Relaxed structures from a DFT study of a top Si atom (originally bonded to 4 O) on amorphous SiO2 with 1.4 free OH per nm²

They can include metastable forms and reference structures, such as a clean host or a free molecule. Learned potentials proposed many of the starting structures, and made any amorphous part.

A slab (F2H8O58Si28W), relaxed in r2SCAN+rVV10 with the first 34 atoms held:
97
Lattice="12.0481 0 0 -0.1842 12.0409 0 0 0 30" pbc="T T F"
H 6.495 8.504 6
H 1.397 2.37 6.221
H 5.891 4.253 6.189
H 11.44 11.547 6.235
O 0.269 11.591 6.618
O 0.771 2.226 6.933
O 8.161 3.645 7.092
H 10.633 4.226 7.212
Si 6.606 3.958 7.436
Si 6.571 8.685 7.449
Si 0.771 0.764 7.654
O 7.192 10.182 7.744
H 2.94 4.14 7.884
Si 9.444 3.98 8.027
O 5.941 2.668 8.148
O 7.549 7.546 8.092
O 5.076 8.57 8.086
O 2.237 0.405 8.21
O 6.488 5.182 8.481
O 9.145 0.083 8.704
O 11.695 0.874 8.784
O 9.067 5.368 8.81
O 3.884 10.753 8.875
O 9.703 2.679 8.951
Si 7.654 6.183 8.968
Si 7.948 10.878 9.001
Si 3.326 0.06 9.346
Si 10.2 1.178 9.301
Si 4.285 9.267 9.312
O 8.806 9.659 9.647
O 2.968 8.441 9.835
O 6.863 11.426 10.101
O 5.329 9.28 10.562
O 2.308 11.819 10.685
Si 2.914 4.265 9.397
Si 5.334 2.514 9.614
O 2.945 5.858 9.625
O 4.489 1.139 9.662
O 4.298 3.679 10.017
O 1.68 3.597 10.259
O 6.721 2.68 10.415
O 7.366 6.443 10.535
Si 2.856 7.064 10.67
O 10.331 1.079 10.901
Si 9.254 9.518 11.232
O 1.467 6.907 11.495
O 10.779 9.936 11.575
O 4.145 7.126 11.671
Si 7.173 11.632 11.668
Si 7.572 2.615 11.762
Si 1.276 3.269 11.824
O 9.028 8.005 11.774
O 9.073 3.245 11.852
Si 5.075 8.438 11.945
O 7.922 1.06 11.959
O 11.724 3.016 11.998
Si 7.736 7.048 11.978
Si 10.327 2.184 12.099
O 8.262 10.508 12.053
Si 2.105 0.269 12.19
O 2.052 1.903 12.27
O 6.497 7.95 12.532
O 0.451 11.726 12.546
O 1.706 4.591 12.723
O 5.937 11.638 12.706
O 6.523 3.214 12.817
Si 1.222 6.155 12.918
Si 11.527 10.482 12.925
O 4.352 9.392 12.993
O 7.974 5.891 13.082
O 3.022 11.726 13.236
O 11.706 6.03 13.397
O 10.058 1.376 13.469
O 0.404 9.291 13.528
O 1.917 7.159 14.013
Si 3.793 10.514 14.008
O 10.388 10.929 13.991
Si 6.263 12.012 14.288
Si 6.217 3.086 14.386
Si 9.637 0.147 14.461
O 7.857 11.717 14.512
Si 1.469 8.639 14.567
F 4.768 3.608 14.685
Si 7.741 5.619 14.685
O 6.261 1.518 14.766
H 6.451 7.431 14.792
O 10.98 3.584 14.861
O 2.695 9.662 14.859
O 5.031 11.116 14.92
W 10.961 5.293 14.971
O 7.287 4.1 15.065
O 9.219 5.849 15.346
O 6.653 6.635 15.291
F 0.738 8.435 15.939
O 9.974 0.626 15.962
H 10.514 1.421 16.021
O 11.955 5.685 16.289

A slab (F2H8O58Si28W), relaxed in r2SCAN+rVV10 with the first 34 atoms held:
97
Lattice="12.0481 0 0 -0.1842 12.0409 0 0 0 30" pbc="T T F"
H 6.495 8.504 6
H 1.397 2.37 6.221
H 5.891 4.253 6.189
H 11.44 11.547 6.235
O 0.269 11.591 6.618
O 0.771 2.226 6.933
O 8.161 3.645 7.092
H 10.633 4.226 7.212
Si 6.606 3.958 7.436
Si 6.571 8.685 7.449
Si 0.771 0.764 7.654
O 7.192 10.182 7.744
H 2.94 4.14 7.884
Si 9.444 3.98 8.027
O 5.941 2.668 8.148
O 7.549 7.546 8.092
O 5.076 8.57 8.086
O 2.237 0.405 8.21
O 6.488 5.182 8.481
O 9.145 0.083 8.704
O 11.695 0.874 8.784
O 9.067 5.368 8.81
O 3.884 10.753 8.875
O 9.703 2.679 8.951
Si 7.654 6.183 8.968
Si 7.948 10.878 9.001
Si 3.326 0.06 9.346
Si 10.2 1.178 9.301
Si 4.285 9.267 9.312
O 8.806 9.659 9.647
O 2.968 8.441 9.835
O 6.863 11.426 10.101
O 5.329 9.28 10.562
O 2.308 11.819 10.685
Si 2.922 4.261 9.39
Si 5.337 2.508 9.615
O 2.998 5.857 9.571
O 4.495 1.132 9.661
O 4.293 3.663 10.024
O 1.675 3.62 10.264
O 6.724 2.668 10.419
O 7.386 6.448 10.537
Si 2.877 7.046 10.632
O 10.331 1.077 10.907
Si 9.257 9.515 11.223
O 1.466 6.83 11.407
O 10.791 9.947 11.51
O 4.156 7.112 11.641
Si 7.177 11.627 11.667
Si 7.571 2.61 11.769
Si 1.282 3.27 11.827
O 9.038 8.014 11.793
O 9.078 3.229 11.872
Si 5.072 8.431 11.949
O 7.926 1.054 11.976
O 11.734 2.997 12.044
Si 7.739 7.052 11.992
O 8.283 10.519 12.048
Si 10.329 2.168 12.116
Si 2.107 0.281 12.183
O 2.087 1.916 12.264
O 6.498 7.954 12.515
O 0.419 11.802 12.497
O 1.706 4.581 12.737
O 5.937 11.623 12.701
O 6.517 3.207 12.823
Si 11.563 10.5 12.836
Si 1.331 6.169 12.886
O 4.312 9.378 12.993
O 8 5.879 13.069
O 0.532 9.343 13.347
O 2.974 11.697 13.258
O 10.082 1.388 13.526
O 11.901 6.243 13.588
O 2.191 7.219 13.806
O 10.428 10.904 13.933
Si 3.76 10.486 14.028
Si 6.262 11.995 14.28
Si 9.645 0.087 14.441
Si 6.382 3.089 14.419
Si 1.499 8.584 14.421
O 7.863 11.684 14.492
Si 8.196 5.49 14.638
O 6.317 1.508 14.767
F 5.025 3.718 14.893
O 2.647 9.639 14.906
O 5.009 11.122 14.914
O 7.596 4.006 14.986
O 9.794 5.485 14.956
W 11.351 6.456 15.393
O 7.473 6.611 15.549
O 0.465 7.977 15.532
O 9.94 0.448 15.988
H 10.762 0.893 16.199
H 7.994 7.037 16.235
O 0.157 5.323 16.297
F 10.226 7.43 16.545

A slab (F2H8O58Si28W), relaxed in r2SCAN+rVV10 with the first 34 atoms held:
97
Lattice="12.0481 0 0 -0.1842 12.0409 0 0 0 30" pbc="T T F"
H 6.495 8.504 6
H 1.397 2.37 6.221
H 5.891 4.253 6.189
H 11.44 11.547 6.235
O 0.269 11.591 6.618
O 0.771 2.226 6.933
O 8.161 3.645 7.092
H 10.633 4.226 7.212
Si 6.606 3.958 7.436
Si 6.571 8.685 7.449
Si 0.771 0.764 7.654
O 7.192 10.182 7.744
H 2.94 4.14 7.884
Si 9.444 3.98 8.027
O 5.941 2.668 8.148
O 7.549 7.546 8.092
O 5.076 8.57 8.086
O 2.237 0.405 8.21
O 6.488 5.182 8.481
O 9.145 0.083 8.704
O 11.695 0.874 8.784
O 9.067 5.368 8.81
O 3.884 10.753 8.875
O 9.703 2.679 8.951
Si 7.654 6.183 8.968
Si 7.948 10.878 9.001
Si 3.326 0.06 9.346
Si 10.2 1.178 9.301
Si 4.285 9.267 9.312
O 8.806 9.659 9.647
O 2.968 8.441 9.835
O 6.863 11.426 10.101
O 5.329 9.28 10.562
O 2.308 11.819 10.685
Si 2.914 4.266 9.396
Si 5.333 2.515 9.613
O 2.944 5.858 9.624
O 4.489 1.14 9.663
O 4.297 3.679 10.018
O 1.679 3.597 10.259
O 6.72 2.681 10.415
O 7.383 6.43 10.541
Si 2.862 7.064 10.67
O 10.329 1.079 10.902
Si 9.258 9.513 11.23
O 1.471 6.905 11.495
O 10.786 9.933 11.568
O 4.148 7.122 11.671
Si 7.177 11.626 11.667
Si 7.572 2.613 11.761
Si 1.277 3.268 11.822
O 9.038 8.002 11.775
O 9.072 3.243 11.858
Si 5.078 8.439 11.947
O 7.917 1.059 11.963
O 11.724 3.016 11.999
Si 7.733 7.059 11.984
Si 10.327 2.182 12.1
O 8.278 10.515 12.05
Si 2.107 0.268 12.19
O 2.053 1.902 12.269
O 6.508 7.977 12.5
O 0.452 11.725 12.545
O 1.711 4.588 12.724
O 5.943 11.623 12.706
O 6.522 3.213 12.818
Si 1.232 6.153 12.916
Si 11.531 10.479 12.918
O 4.328 9.396 12.975
O 7.958 5.909 13.106
O 3.021 11.73 13.243
O 11.717 6.022 13.404
O 10.058 1.372 13.47
O 0.411 9.287 13.521
O 1.924 7.155 14.015
Si 3.792 10.51 14.005
O 10.396 10.924 13.989
Si 6.267 11.993 14.287
Si 6.229 3.069 14.386
Si 9.64 0.138 14.457
O 7.862 11.708 14.516
Si 1.473 8.638 14.562
F 4.789 3.606 14.715
Si 7.763 5.604 14.696
O 6.265 1.503 14.764
O 11.024 3.566 14.865
O 2.695 9.663 14.865
O 5.03 11.11 14.921
W 10.991 5.274 14.977
O 7.304 4.078 15.07
O 6.708 6.678 15.268
O 9.244 5.816 15.354
F 0.738 8.43 15.933
O 9.978 0.62 15.96
H 10.54 1.4 16.012
H 6.3 6.533 16.123
O -0.066 5.671 16.296

A slab (F2H8O58Si28W), relaxed in r2SCAN+rVV10 with the first 34 atoms held:
97
Lattice="12.0481 0 0 -0.1842 12.0409 0 0 0 30" pbc="T T F"
H 6.495 8.504 6
H 1.397 2.37 6.221
H 5.891 4.253 6.189
H 11.44 11.547 6.235
O 0.269 11.591 6.618
O 0.771 2.226 6.933
O 8.161 3.645 7.092
H 10.633 4.226 7.212
Si 6.606 3.958 7.436
Si 6.571 8.685 7.449
Si 0.771 0.764 7.654
O 7.192 10.182 7.744
H 2.94 4.14 7.884
Si 9.444 3.98 8.027
O 5.941 2.668 8.148
O 7.549 7.546 8.092
O 5.076 8.57 8.086
O 2.237 0.405 8.21
O 6.488 5.182 8.481
O 9.145 0.083 8.704
O 11.695 0.874 8.784
O 9.067 5.368 8.81
O 3.884 10.753 8.875
O 9.703 2.679 8.951
Si 7.654 6.183 8.968
Si 7.948 10.878 9.001
Si 3.326 0.06 9.346
Si 10.2 1.178 9.301
Si 4.285 9.267 9.312
O 8.806 9.659 9.647
O 2.968 8.441 9.835
O 6.863 11.426 10.101
O 5.329 9.28 10.562
O 2.308 11.819 10.685
Si 2.917 4.261 9.398
Si 5.337 2.512 9.615
O 2.954 5.855 9.618
O 4.491 1.137 9.662
O 4.301 3.676 10.019
O 1.683 3.597 10.263
O 6.727 2.673 10.415
O 7.363 6.447 10.533
Si 2.863 7.06 10.663
O 10.309 1.068 10.904
Si 9.26 9.515 11.226
O 1.473 6.909 11.482
O 10.793 9.921 11.547
O 4.152 7.12 11.664
Si 7.174 11.624 11.667
Si 7.566 2.61 11.772
Si 1.267 3.263 11.824
O 9.027 8.006 11.776
O 9.071 3.226 11.878
Si 5.074 8.437 11.943
O 7.901 1.054 11.983
O 11.721 2.982 11.983
Si 7.735 7.049 11.977
O 8.277 10.513 12.049
Si 10.321 2.16 12.12
Si 2.102 0.27 12.189
O 2.056 1.903 12.272
O 6.497 7.954 12.534
O 0.445 11.726 12.535
O 1.668 4.593 12.725
O 5.935 11.607 12.703
O 6.509 3.217 12.815
Si 1.21 6.165 12.904
Si 11.539 10.465 12.898
O 4.341 9.381 12.994
O 7.968 5.888 13.077
O 3.014 11.717 13.238
O 11.683 6.109 13.354
O 10.056 1.328 13.483
O 0.431 9.283 13.495
O 1.928 7.15 14.003
Si 3.786 10.506 14.009
O 10.386 10.873 13.965
Si 6.259 11.997 14.28
Si 6.217 3.079 14.387
Si 9.644 0.091 14.453
O 7.851 11.686 14.522
O 10.876 3.645 14.647
Si 1.474 8.628 14.552
F 4.766 3.583 14.703
Si 7.722 5.625 14.681
H 6.388 7.401 14.728
O 6.276 1.507 14.755
W 10.916 5.329 14.898
O 2.694 9.652 14.868
O 5.025 11.111 14.921
O 7.282 4.1 15.064
O 6.608 6.632 15.261
O 9.186 5.894 15.352
O 10.059 0.561 15.939
F 0.713 8.424 15.91
O 11.953 5.588 16.219
H 9.762 0.045 16.69
